Relaxed structures from a DFT study of Cl on C's site next to P on C's site in SiC (P63mc); 4H polytype

They can include metastable forms, forms that only their symmetry keeps from distorting, and reference structures, such as a clean host or a free molecule. Many lattices were held, and may come from another functional. Learned potentials proposed many of the starting structures, and made any amorphous part.

A supercell with the defect (46 C, 1 Cl, 1 P and 48 Si atoms, charge -1, net moment 1 μB), relaxed in HSE06:
96
Lattice="9.2337 5.3311 0 -9.2337 5.3311 0 0 5.3311 10.0772" pbc="T T T"
Si -4.63 2.684 0.023
Si 1.538 2.665 0.011
Si 4.574 2.687 0.049
Si -6.123 5.33 0.006
Si -0.005 5.346 0.02
Si -3.068 5.352 0.017
Si -1.525 7.978 0.025
Si 3.073 5.288 0.061
Si 0.225 10.537 0.091
Si -1.534 3.191 0.186
Si 5.575 4.995 0.243
C -1.532 2.648 1.935
C 1.536 2.662 1.898
C -6.162 5.327 1.888
C -3.097 5.344 1.907
C 3.032 5.344 1.935
C 0.02 5.351 1.9
C -4.647 7.96 1.919
C -1.529 7.996 1.898
C 1.557 8.002 1.874
C 4.621 7.993 1.897
C 0.029 10.647 1.911
C 6.169 5.336 1.955
Si 0.008 1.77 2.53
Si -4.631 4.44 2.509
Si 1.532 4.448 2.544
Si 4.585 4.429 2.473
Si -1.526 4.454 2.464
Si -6.162 7.091 2.541
Si -3.097 7.124 2.504
Si 0.03 7.118 2.514
Si 3.072 7.101 2.532
Si 6.162 7.101 2.532
Si -1.533 9.779 2.528
Si 1.564 9.756 2.538
C -1.514 4.412 4.358
C 1.537 4.432 4.416
C -6.165 7.102 4.429
C 0.055 7.138 4.372
C 3.088 7.107 4.421
C 6.156 7.105 4.422
C -3.097 7.15 4.367
C -4.627 9.769 4.409
C -1.529 9.778 4.401
C 1.551 9.773 4.422
C 4.6 9.76 4.379
C 0.007 12.431 4.417
Si -3.044 5.352 4.829
Si 3.076 5.325 5.03
Si -0.02 5.361 5.012
Si -7.701 8 5.046
Si -4.628 8.009 5.021
Si -1.52 7.965 5.014
Si 1.556 7.997 5.03
Si 4.624 7.992 5.035
Si 7.699 7.993 5.016
Si -3.082 10.65 5.025
Si 0.001 10.656 5.034
Si 3.081 10.667 5.04
Si -1.328 6.348 6.83
C 0.138 5.286 6.919
C 4.59 7.949 6.928
C -4.641 8.043 6.918
C 1.542 7.995 6.92
C -1.508 8.148 6.919
C -6.146 10.665 6.922
C -3.079 10.667 6.921
C 0.011 10.671 6.918
C 3.025 10.658 6.929
C -1.506 13.287 6.917
C 1.543 13.324 6.937
P 6.099 10.627 6.976
Si 1.583 6.221 7.558
Si -6.175 8.918 7.558
Si -3.08 8.907 7.559
Si 0.028 8.925 7.562
Si 3.07 8.881 7.57
Si -4.627 11.519 7.564
Si -1.523 11.517 7.553
Si 1.507 11.556 7.57
Si 0.015 14.215 7.563
Si 6.157 8.619 7.655
Si 4.385 11.686 7.651
C -3.128 8.908 9.438
C 0.055 8.913 9.439
C 3.043 8.867 9.439
C -1.534 11.561 9.443
Cl -1.514 6.227 9.479
C 1.572 6.223 9.459
C 6.167 8.783 9.482
C -6.158 8.898 9.453
C 1.534 11.547 9.456
C -4.622 11.557 9.457
C 4.528 11.609 9.481
C 0.013 14.194 9.461
Si 1.571 13.301 10.074

A supercell with the defect (46 C, 1 Cl, 1 P and 48 Si atoms, charge -1, net moment 1 μB), relaxed in PBEsol:
96
Lattice="9.2337 5.3311 0 -9.2337 5.3311 0 0 5.3311 10.0772" pbc="T T T"
Si 1.54 2.668 0.014
Si -6.126 5.326 0.007
Si -3.061 5.342 0.023
Si -0.013 5.342 0.024
Si -4.659 7.992 0.04
Si -1.524 7.975 0.029
Si 4.6 8.017 0.027
Si 3.046 5.301 0.05
Si 0.241 10.528 0.097
Si -1.534 3.212 0.192
Si 5.642 5.032 0.212
C -1.535 2.642 1.936
C 1.535 2.662 1.899
C -6.161 5.332 1.888
C -3.102 5.348 1.913
C 3.046 5.337 1.923
C 0.024 5.354 1.903
C -4.645 7.975 1.91
C -1.528 7.997 1.903
C 1.555 8 1.875
C 4.62 7.992 1.899
C 0.025 10.65 1.913
C 6.159 5.33 1.95
Si 0.006 1.769 2.53
Si -4.632 4.441 2.508
Si 1.535 4.446 2.539
Si 4.587 4.43 2.5
Si -1.527 4.455 2.456
Si -6.162 7.093 2.54
Si -3.097 7.126 2.503
Si 0.031 7.117 2.521
Si 3.072 7.1 2.529
Si 6.161 7.102 2.535
Si -1.53 9.78 2.527
Si 1.563 9.757 2.533
C -1.51 4.414 4.359
C 1.543 4.43 4.413
C -6.161 7.102 4.428
C 0.047 7.134 4.385
C 3.086 7.104 4.418
C 6.156 7.104 4.422
C -3.092 7.151 4.37
C -4.623 9.769 4.414
C -1.528 9.782 4.4
C 1.55 9.771 4.419
C 4.598 9.756 4.38
C 0.008 12.432 4.416
Si -3.047 5.348 4.823
Si 3.077 5.327 5.034
Si -0.01 5.352 5.009
Si -7.698 7.997 5.046
Si -4.625 8.005 5.025
Si -1.523 7.978 5.013
Si 1.555 7.996 5.033
Si 4.621 7.989 5.036
Si 7.7 7.995 5.016
Si -3.079 10.652 5.031
Si 0.005 10.659 5.034
Si 3.081 10.666 5.039
C 0.137 5.284 6.916
Si -1.331 6.348 6.856
C 4.586 7.946 6.927
C -4.638 8.046 6.916
C 1.543 7.995 6.922
C -1.507 8.149 6.918
C -6.147 10.662 6.921
C -3.077 10.667 6.921
C 0.01 10.671 6.915
C 3.021 10.656 6.926
C -1.506 13.286 6.914
C 1.543 13.325 6.934
P 6.091 10.623 6.977
Si 1.584 6.223 7.556
Si -6.176 8.916 7.56
Si -3.081 8.908 7.559
Si 0.032 8.928 7.564
Si 3.074 8.885 7.571
Si -4.626 11.515 7.56
Si -1.522 11.515 7.554
Si 1.505 11.559 7.565
Si 0.013 14.211 7.561
Si 6.154 8.61 7.654
Si 4.374 11.691 7.651
C -3.135 8.9 9.435
C 0.06 8.91 9.436
C 3.055 8.875 9.447
C -1.535 11.563 9.442
Cl -1.538 6.223 9.475
C 1.572 6.229 9.454
C 6.159 8.784 9.489
C -6.158 8.896 9.453
C -4.619 11.55 9.454
C 1.525 11.552 9.451
C 4.523 11.598 9.489
C 0.007 14.191 9.456
Si 1.567 13.306 10.075

A supercell with the defect (46 C, 1 Cl, 1 P and 48 Si atoms, charge -1, net moment 1 μB), relaxed in RPBE:
96
Lattice="9.2337 5.3311 0 -9.2337 5.3311 0 0 5.3311 10.0772" pbc="T T T"
Si 1.54 2.666 0.013
Si 4.575 2.665 0.04
Si -6.126 5.326 0.007
Si -3.058 5.341 0.024
Si -0.018 5.338 0.026
Si -1.524 7.975 0.028
Si 4.601 8.018 0.026
Si 3.05 5.299 0.052
Si 0.236 10.53 0.095
Si -1.535 3.23 0.199
Si 5.631 5.027 0.216
C -1.535 2.637 1.938
C 1.535 2.663 1.899
C -6.161 5.331 1.888
C -3.104 5.349 1.914
C 3.044 5.339 1.926
C 0.027 5.356 1.905
C -4.646 7.973 1.911
C -1.528 7.996 1.902
C 1.556 8.002 1.874
C 4.621 7.992 1.899
C 0.025 10.649 1.913
C 6.161 5.331 1.951
Si -1.527 4.455 2.447
Si 0.006 1.768 2.531
Si -4.632 4.442 2.51
Si 1.535 4.447 2.542
Si 4.587 4.43 2.496
Si -6.162 7.093 2.54
Si -3.097 7.126 2.503
Si 0.032 7.118 2.519
Si 3.072 7.101 2.53
Si 6.162 7.102 2.535
Si -1.531 9.779 2.529
Si 1.563 9.757 2.533
C -1.51 4.412 4.353
C 1.541 4.431 4.415
C -6.162 7.102 4.428
C 0.051 7.137 4.38
C 3.087 7.105 4.419
C 6.156 7.104 4.422
C -3.095 7.152 4.369
C -4.624 9.77 4.412
C -1.529 9.78 4.402
C 1.551 9.772 4.42
C 4.599 9.757 4.382
C 0.008 12.431 4.417
Si -3.043 5.35 4.825
Si 3.076 5.326 5.033
Si -0.016 5.356 5.01
Si -7.699 7.998 5.046
Si -4.627 8.006 5.023
Si -1.522 7.972 5.015
Si 1.556 7.997 5.031
Si 4.623 7.99 5.035
Si 7.7 7.995 5.013
Si -3.079 10.652 5.03
Si 0.004 10.658 5.034
Si 3.082 10.666 5.039
Si -1.331 6.347 6.845
C 0.138 5.283 6.919
C 4.587 7.947 6.927
C -4.639 8.044 6.916
C 1.544 7.995 6.92
C -1.509 8.149 6.921
C -6.146 10.662 6.921
C -3.079 10.667 6.921
C 0.01 10.67 6.916
C 3.022 10.656 6.926
C -1.505 13.287 6.913
C 1.543 13.324 6.935
P 6.092 10.622 6.977
Si 1.584 6.223 7.557
Si -6.176 8.916 7.56
Si -3.082 8.907 7.561
Si 0.031 8.925 7.563
Si 3.073 8.883 7.571
Si -4.626 11.516 7.563
Si -1.523 11.516 7.553
Si 1.505 11.557 7.567
Si 0.014 14.211 7.562
Si 6.156 8.612 7.653
Si 4.379 11.688 7.65
C -3.137 8.899 9.433
C 0.061 8.907 9.434
C 3.053 8.873 9.445
C -1.536 11.565 9.44
Cl -1.535 6.223 9.473
C 1.572 6.228 9.455
C 6.162 8.785 9.487
C -6.159 8.896 9.452
C 1.525 11.549 9.454
C -4.618 11.551 9.456
C 4.525 11.602 9.487
C 0.007 14.19 9.457
Si 1.566 13.305 10.075

A supercell with the defect (46 C, 1 Cl, 1 P and 48 Si atoms, charge -1, net moment 1 μB), relaxed in r2SCAN:
96
Lattice="9.2337 5.3311 0 -9.2337 5.3311 0 0 5.3311 10.0772" pbc="T T T"
Si 1.537 2.663 0.012
Si -6.119 5.332 0.008
Si -0.007 5.344 0.021
Si -3.068 5.352 0.017
Si -1.524 7.978 0.025
Si 1.571 7.966 -0.001
Si 4.605 8.014 0.024
Si 4.573 2.701 0.057
Si 3.083 5.281 0.066
Si 0.221 10.538 0.092
Si -1.536 3.178 0.183
Si 5.561 4.989 0.251
C -1.53 2.645 1.932
C 1.536 2.663 1.896
C -6.161 5.325 1.888
C -3.097 5.343 1.904
C 3.028 5.345 1.937
C 0.019 5.351 1.898
C -4.648 7.953 1.922
C -1.529 7.997 1.893
C 1.559 8.004 1.873
C 4.622 7.992 1.897
C 0.029 10.647 1.911
C 6.176 5.336 1.955
Si 0.009 1.772 2.529
Si -4.631 4.439 2.51
Si 1.528 4.448 2.548
Si 4.586 4.428 2.46
Si -1.525 4.453 2.46
Si -6.163 7.092 2.54
Si -3.098 7.125 2.504
Si 0.03 7.119 2.508
Si 3.072 7.103 2.533
Si 6.163 7.1 2.53
Si -1.535 9.776 2.529
Si 1.565 9.756 2.538
C -1.516 4.413 4.351
C 1.533 4.436 4.418
C -6.167 7.106 4.429
C 0.058 7.142 4.363
C 3.09 7.111 4.422
C 6.157 7.109 4.421
C -3.098 7.152 4.367
C -4.629 9.775 4.405
C -1.532 9.775 4.402
C 1.549 9.776 4.422
C 4.599 9.766 4.381
C 0.006 12.432 4.416
Si -3.041 5.354 4.833
Si 3.076 5.325 5.029
Si -0.032 5.369 5.015
Si -7.701 8.003 5.047
Si -4.629 8.014 5.018
Si -1.517 7.956 5.017
Si 1.557 7.999 5.028
Si 4.624 7.995 5.036
Si 7.699 7.994 5.016
Si -3.083 10.649 5.024
Si -0.002 10.655 5.034
Si 3.08 10.668 5.039
Si -1.324 6.346 6.824
C 0.14 5.284 6.923
C -4.641 8.043 6.916
C 1.54 7.993 6.919
C 4.591 7.953 6.929
C -1.511 8.146 6.923
C -6.144 10.666 6.923
C -3.079 10.668 6.923
C 0.009 10.67 6.919
C 3.024 10.659 6.929
C -1.505 13.29 6.916
C 1.543 13.323 6.937
P 6.101 10.634 6.978
Si 1.585 6.219 7.561
Si -6.173 8.919 7.559
Si -3.079 8.904 7.561
Si 0.026 8.921 7.562
Si 3.068 8.878 7.569
Si -4.625 11.522 7.569
Si -1.522 11.519 7.553
Si 1.507 11.554 7.574
Si 0.019 14.211 7.566
Si 6.161 8.625 7.653
Si 4.388 11.685 7.652
C -3.128 8.906 9.438
C 0.051 8.909 9.438
C 3.038 8.863 9.436
C -1.532 11.56 9.441
Cl -1.515 6.223 9.478
C 1.573 6.22 9.461
C 6.171 8.784 9.479
C -6.156 8.896 9.453
C 1.534 11.542 9.461
C -4.62 11.559 9.46
C 4.529 11.612 9.477
C 0.016 14.192 9.463
